Relaxed structures: InAs/In0.3125Al0.6875As0.6875Sb0.3125 on In0.75Al0.25As(001)

Each layer is strained to the substrate's lattice, and an alloy is one quasirandom cell.

Bulk In0.3125Al0.6875As0.6875Sb0.3125, strained in its (001) plane (11 Al, 11 As, 5 In and 5 Sb atoms), relaxed in r2SCAN+rVV10:
32
Lattice="8.4584 0 0 0 8.4584 0 0 0 11.7897" pbc="T T T"
In 4.236 0.006 0.792
In 8.446 0.116 0.837
Al 4.242 4.197 0.809
Al 8.44 4.115 0.878
As 2.119 4.078 2.152
As 6.343 4.204 2.24
As 2.118 0.129 2.32
As 6.343 0.015 2.41
In 2.038 6.299 3.601
Al 6.442 6.295 3.627
Al 2.12 2.145 3.691
Al 6.342 2.159 3.717
As 0.029 2.147 5.073
As 4.203 2.164 5.053
Sb 4.317 6.329 5.167
As 8.374 6.317 5.155
Al 8.45 0.02 6.437
Al 4.239 0.162 6.495
Al 0.083 4.217 6.512
Al 4.136 4.104 6.578
Sb 6.349 4.1 7.995
As 2.109 4.278 7.973
Sb 2.115 8.393 8.03
Sb 6.353 0.146 8.058
Al 2.219 6.201 9.536
In 2.099 2.218 9.631
In 6.24 6.319 9.613
Al 6.353 2.167 9.745
As 4.31 2.219 11.121
As 8.372 2.24 11.119
Sb 0.101 6.244 11.124
As 4.112 6.215 11.145

A superlattice of the two layers (16 Al, 42 As, 32 In and 6 Sb atoms), relaxed in r2SCAN:
96
Lattice="8.4584 0 0 0 8.4584 0 0 0 36.3012" pbc="T T T"
In 8.428 0.027 0.663
In 8.424 4.19 0.703
In 4.232 0.104 0.775
In 4.236 4.119 0.82
As 2.072 0.02 2.264
As 6.363 0.034 2.303
As 2.071 4.204 2.289
As 6.364 4.189 2.335
In 2.102 6.347 3.819
In 6.343 6.349 3.833
In 2.079 2.106 3.865
In 6.367 2.104 3.908
As 4.212 2.112 5.408
As 4.219 6.344 5.386
As 8.456 6.344 5.401
As 0.006 2.112 5.465
In 0 4.245 6.987
In 4.223 4.233 6.963
In 0 8.441 6.985
In 4.223 8.453 6.96
As 2.118 4.234 8.54
As 6.335 4.233 8.536
As 2.118 8.455 8.529
As 6.335 8.455 8.525
In 2.116 2.108 10.089
In 6.342 2.108 10.09
In 2.116 6.352 10.091
In 6.342 6.352 10.092
As 0.003 6.362 11.647
As 4.227 6.364 11.645
As 0.002 2.1 11.652
As 4.228 2.101 11.654
In 0.01 4.234 13.181
In 4.225 4.24 13.174
In 0.008 8.456 13.241
In 4.228 8.454 13.236
As 2.123 4.244 14.737
As 6.343 4.253 14.708
As 6.344 8.443 14.8
As 2.123 8.452 14.82
In 2.139 2.155 16.322
In 6.335 2.159 16.27
In 6.352 6.306 16.342
In 2.121 6.311 16.359
As 8.441 2.232 17.82
As 4.265 2.216 17.882
As 4.246 6.243 17.929
As -0.001 6.253 17.921
In 8.432 0.058 19.297
Al 4.261 4.21 19.334
Al 8.452 4.195 19.293
In 4.278 0.018 19.351
As 2.105 4.12 20.626
As 6.382 4.207 20.726
As 2.102 0.116 20.8
As 6.383 0.026 20.943
In 2.043 6.309 22.12
Al 6.459 6.292 22.133
Al 2.103 2.156 22.154
Al 6.375 2.175 22.223
As 4.201 2.171 23.525
As 0.046 2.156 23.589
Sb 4.331 6.33 23.672
As 8.379 6.319 23.675
Al 8.455 0.025 24.95
Al 4.244 0.173 24.988
Al 0.089 4.22 25.031
Al 4.138 4.1 25.076
Sb 6.348 4.094 26.507
As 2.118 4.277 26.484
Sb 2.125 8.391 26.536
Sb 6.351 0.151 26.567
Al 2.221 6.198 28.049
In 2.1 2.215 28.142
In 6.238 6.318 28.127
Al 6.352 2.165 28.266
As 4.306 2.216 29.64
As 8.374 2.237 29.639
Sb 0.104 6.234 29.644
As 4.107 6.21 29.662
In 4.219 0.001 31.102
Al 4.236 4.192 31.122
In 8.455 0.11 31.151
Al 8.439 4.106 31.2
As 2.119 4.063 32.483
As 6.332 4.197 32.559
As 6.334 0.003 32.698
As 2.117 0.13 32.661
In 2.02 6.285 33.933
Al 6.428 6.302 33.936
Al 6.319 2.13 34.021
Al 2.132 2.143 34.056
As 4.233 2.135 35.402
As 8.445 2.13 35.351
Sb 4.31 6.319 35.475
As 8.347 6.317 35.453
